Relaxed structures from a DFT study of a neutral Si atom on Ge's site in clean Ge(001)-2×1, strained by −3.0% in its plane

They can include metastable forms and reference structures, such as a clean host or a free molecule. Learned potentials proposed many of the starting structures, and made any amorphous part.

A slab (Ge111H16Si), relaxed in r2SCAN+rVV10 with the first 32 atoms held:
128
Lattice="10.975 0 0 0 10.975 0 0 0 32.5" pbc="T T F"
H 3.304 0.56 6
H 8.791 0.56 6
H 4.928 2.184 6
H 10.415 2.184 6
H 0.56 3.304 6
H 6.047 3.304 6
H 2.184 4.928 6
H 7.671 4.928 6
H 3.304 6.047 6
H 8.791 6.047 6
H 4.928 7.671 6
H 10.415 7.671 6
H 0.56 8.791 6
H 6.047 8.791 6
H 2.184 10.415 6
H 7.671 10.415 6
Ge 4.116 1.372 7.026
Ge 9.603 1.372 7.026
Ge 1.372 4.116 7.026
Ge 6.859 4.116 7.026
Ge 4.116 6.859 7.026
Ge 9.603 6.859 7.026
Ge 1.372 9.603 7.026
Ge 6.859 9.603 7.026
Ge 0 0 8.47
Ge 5.487 0 8.47
Ge 2.744 2.744 8.47
Ge 8.231 2.744 8.47
Ge 0 5.487 8.47
Ge 5.487 5.487 8.47
Ge 2.744 8.231 8.47
Ge 8.231 8.231 8.47
Ge 1.372 1.372 9.902
Ge 6.858 1.375 9.911
Ge 4.116 4.116 9.909
Ge 9.599 4.117 9.905
Ge 1.375 6.858 9.911
Ge 6.859 6.86 9.903
Ge 4.116 9.599 9.905
Ge 9.603 9.603 9.909
Ge 2.744 -0.001 11.339
Ge 0 2.745 11.339
Ge 8.224 5.487 11.346
Ge 5.487 8.225 11.346
Ge 8.231 0.001 11.351
Ge 5.488 2.75 11.357
Ge 2.75 5.488 11.358
Ge 0.001 8.23 11.35
Ge 4.11 1.367 12.785
Ge 9.605 1.381 12.786
Ge 1.367 4.111 12.786
Ge 6.842 4.142 12.808
Ge 4.142 6.843 12.808
Ge 9.598 6.855 12.785
Ge 1.38 9.604 12.786
Ge 6.855 9.598 12.786
Ge 0.004 0.005 14.225
Ge 2.738 2.738 14.229
Ge 8.237 2.761 14.228
Si 5.491 5.492 14.225
Ge 10.97 5.483 14.227
Ge 2.761 8.237 14.228
Ge 8.214 8.213 14.228
Ge 5.483 10.971 14.227
Ge 6.862 1.377 15.648
Ge 4.134 4.136 15.623
Ge 1.374 6.865 15.648
Ge 9.596 9.597 15.645
Ge 1.371 1.368 15.69
Ge 9.608 4.119 15.692
Ge 6.833 6.83 15.667
Ge 4.121 9.607 15.692
Ge 2.744 -0.001 17.143
Ge 8.229 -0.001 17.08
Ge 0.001 2.741 17.142
Ge 5.487 2.755 17.074
Ge 2.749 5.487 17.072
Ge 8.224 5.487 17.135
Ge -0.001 8.235 17.081
Ge 5.489 8.222 17.134
Ge 4.137 1.402 18.548
Ge 1.402 4.133 18.55
Ge 9.619 6.884 18.548
Ge 6.884 9.615 18.55
Ge 9.579 1.349 18.553
Ge 6.842 4.09 18.557
Ge 4.091 6.837 18.552
Ge 1.354 9.578 18.557
Ge 5.505 0.018 19.982
Ge 8.18 2.686 20.006
Ge 2.799 2.797 20.006
Ge 0.018 5.506 19.982
Ge 5.469 5.47 19.992
Ge 2.692 8.174 20.006
Ge 8.286 8.283 20.006
Ge 10.956 10.957 19.993
Ge 1.378 1.397 21.345
Ge 9.582 4.109 21.341
Ge 6.866 6.884 21.346
Ge 4.092 9.598 21.341
Ge 6.837 1.338 21.535
Ge 4.146 4.137 21.538
Ge 1.347 6.827 21.534
Ge 9.633 9.624 21.538
Ge 2.729 0.005 22.769
Ge 10.971 2.76 22.773
Ge 8.218 5.492 22.769
Ge 5.481 8.248 22.772
Ge 5.492 2.735 23.012
Ge 2.748 5.482 23.013
Ge 0.004 8.223 23.013
Ge 8.237 10.97 23.015
Ge 3.981 1.394 24.377
Ge 9.573 1.512 24.38
Ge 1.441 3.954 24.394
Ge 7.017 4.051 24.387
Ge 9.469 6.882 24.378
Ge 4.084 6.998 24.379
Ge 6.929 9.441 24.395
Ge 1.529 9.539 24.388
Ge 0.707 0.678 25.196
Ge 10.302 4.775 25.201
Ge 6.192 6.163 25.195
Ge 4.814 10.261 25.198
Ge 2.387 2.343 26.052
Ge 8.623 3.107 26.052
Ge 7.872 7.828 26.052
Ge 3.135 8.594 26.052

A slab (Ge111H16Si), relaxed in r2SCAN+rVV10 with the first 32 atoms held:
128
Lattice="10.975 0 0 0 10.975 0 0 0 32.5" pbc="T T F"
H 3.304 0.56 6
H 8.791 0.56 6
H 4.928 2.184 6
H 10.415 2.184 6
H 0.56 3.304 6
H 6.047 3.304 6
H 2.184 4.928 6
H 7.671 4.928 6
H 3.304 6.047 6
H 8.791 6.047 6
H 4.928 7.671 6
H 10.415 7.671 6
H 0.56 8.791 6
H 6.047 8.791 6
H 2.184 10.415 6
H 7.671 10.415 6
Ge 4.116 1.372 7.026
Ge 9.603 1.372 7.026
Ge 1.372 4.116 7.026
Ge 6.859 4.116 7.026
Ge 4.116 6.859 7.026
Ge 9.603 6.859 7.026
Ge 1.372 9.603 7.026
Ge 6.859 9.603 7.026
Ge 0 0 8.47
Ge 5.487 0 8.47
Ge 2.744 2.744 8.47
Ge 8.231 2.744 8.47
Ge 0 5.487 8.47
Ge 5.487 5.487 8.47
Ge 2.744 8.231 8.47
Ge 8.231 8.231 8.47
Ge 1.371 1.372 9.902
Ge 6.859 1.376 9.911
Ge 4.115 4.115 9.909
Ge 9.599 4.117 9.905
Ge 1.376 6.858 9.911
Ge 6.859 6.86 9.903
Ge 4.117 9.6 9.905
Ge 9.603 9.603 9.909
Ge 2.745 0 11.339
Ge 10.974 2.744 11.339
Ge 8.225 5.488 11.346
Ge 5.486 8.225 11.346
Ge 8.231 0 11.351
Ge 5.488 2.75 11.358
Ge 2.75 5.488 11.358
Ge 0.001 8.231 11.351
Ge 4.111 1.367 12.786
Ge 9.604 1.38 12.786
Ge 1.367 4.111 12.785
Ge 6.843 4.143 12.808
Ge 4.142 6.842 12.809
Ge 9.599 6.855 12.786
Ge 1.38 9.605 12.785
Ge 6.854 9.598 12.785
Ge 0.012 0.011 14.227
Ge 2.744 2.746 14.227
Ge 8.229 2.754 14.227
Si 5.498 5.498 14.226
Ge 10.963 5.475 14.229
Ge 2.753 8.23 14.227
Ge 8.22 8.221 14.227
Ge 5.476 10.963 14.229
Ge 6.854 1.37 15.648
Ge 4.14 4.143 15.624
Ge 1.366 6.858 15.648
Ge 9.602 9.606 15.646
Ge 1.381 1.377 15.691
Ge 9.6 4.108 15.692
Ge 6.842 6.839 15.667
Ge 4.112 9.596 15.693
Ge 8.232 0.005 17.081
Ge 0.003 2.741 17.143
Ge 5.481 2.751 17.074
Ge 2.752 5.493 17.073
Ge 8.224 5.485 17.135
Ge 5.491 8.222 17.135
Ge 10.969 8.231 17.081
Ge 2.744 10.973 17.143
Ge 1.401 4.14 18.546
Ge 6.884 9.622 18.546
Ge 9.588 1.347 18.559
Ge 4.14 1.393 18.552
Ge 6.835 4.092 18.552
Ge 4.1 6.835 18.558
Ge 9.622 6.875 18.552
Ge 1.346 9.58 18.553
Ge 5.545 0.05 19.998
Ge 8.213 2.727 19.992
Ge 2.761 2.763 19.992
Ge 5.437 5.43 20.007
Ge 0.057 5.537 19.998
Ge 2.725 8.214 19.992
Ge 8.248 8.249 19.993
Ge 10.925 10.917 20.009
Ge 1.34 1.373 21.346
Ge 9.606 4.148 21.343
Ge 6.827 6.859 21.346
Ge 4.116 9.638 21.342
Ge 6.893 1.387 21.535
Ge 4.098 4.081 21.538
Ge 1.404 6.876 21.534
Ge 9.585 9.568 21.539
Ge 2.736 0.029 22.773
Ge 10.948 2.754 22.774
Ge 8.225 5.515 22.773
Ge 5.459 8.242 22.772
Ge 5.5 2.733 23.013
Ge 2.751 5.476 23.013
Ge 0.012 8.222 23.015
Ge 8.239 10.963 23.015
Ge 4.199 1.204 24.398
Ge 9.771 1.289 24.396
Ge 1.245 4.127 24.376
Ge 6.85 4.241 24.372
Ge 9.687 6.691 24.399
Ge 4.282 6.777 24.395
Ge 6.732 9.614 24.375
Ge 1.363 9.73 24.373
Ge 2.083 2.021 25.198
Ge 8.956 3.405 25.197
Ge 7.569 7.506 25.195
Ge 3.468 8.892 25.197
Ge 5.897 5.831 26.049
Ge 0.412 0.346 26.051
Ge 10.629 5.076 26.054
Ge 5.141 10.564 26.054
